Relaxed point defects in OsAsP (Pmn21)

Each is one defect in a periodic cell, named by the atoms that it adds and removes. Nearby atoms may have rearranged, and its site needn't be the most stable one. Unless it was free, the lattice is the bulk crystal's, which may come from another functional.

One interstitial As atom (As17Os16P16, charge -2, atomic moments summing to 0.8 μB), loosely relaxed in r2SCAN:
49
Lattice="5.9773 -5.2703 -6.0546 5.9773 5.2703 -6.0546 5.9773 -5.2703 6.0546" pbc="T T T"
As 12.043 -0.494 -9.714
Os 10.29 1.449 -9.085
P 8.99 -2.228 -8.262
P 11.943 -2.293 -8.213
As 7.52 0.468 -6.797
As 10.456 0.466 -6.812
Os 6.223 -1.393 -6.062
Os 9.028 -1.405 -6.066
Os 11.887 -1.432 -6.053
Os 6.023 3.784 -6.068
As 5.356 -3.848 -5.29
P 7.695 -3.107 -5.188
P 10.495 -3.071 -5.202
P 13.417 -3.079 -5.233
P 7.51 2.202 -5.198
As 11.97 -5.748 -3.778
As 14.944 -5.744 -3.785
As 8.986 -0.462 -3.785
As 11.94 -0.465 -3.781
As 9.023 -5.794 -3.742
As 6.007 -0.513 -3.731
Os 7.734 -3.884 -3.004
Os 10.521 -3.893 -3.027
Os 13.451 -3.864 -3.031
Os 4.477 1.364 -3.026
Os 7.511 1.41 -3.001
P 11.981 -7.474 -2.175
P 6.04 -2.386 -2.203
P 11.964 -2.268 -2.198
P 9.042 -2.23 -2.203
P 8.943 -7.504 -2.137
P 2.912 -2.22 -2.144
As 10.399 0.225 -0.971
As 7.443 -4.745 -0.75
As 1.58 0.41 -0.754
As 10.473 -4.942 -0.729
As 4.502 0.427 -0.745
As 7.458 0.435 -0.733
Os 8.674 -6.608 -0.029
Os 3.012 -1.442 0.019
Os 5.993 -1.437 0
Os 8.976 -1.446 0
P 10.483 -3.11 0.815
P 4.506 -3.046 0.827
P 7.458 -3.044 0.857
P 10.305 -7.301 1.318
As 8.852 -5.679 2.332
Os 4.493 -3.868 3.02
Os 7.441 -3.827 3.057
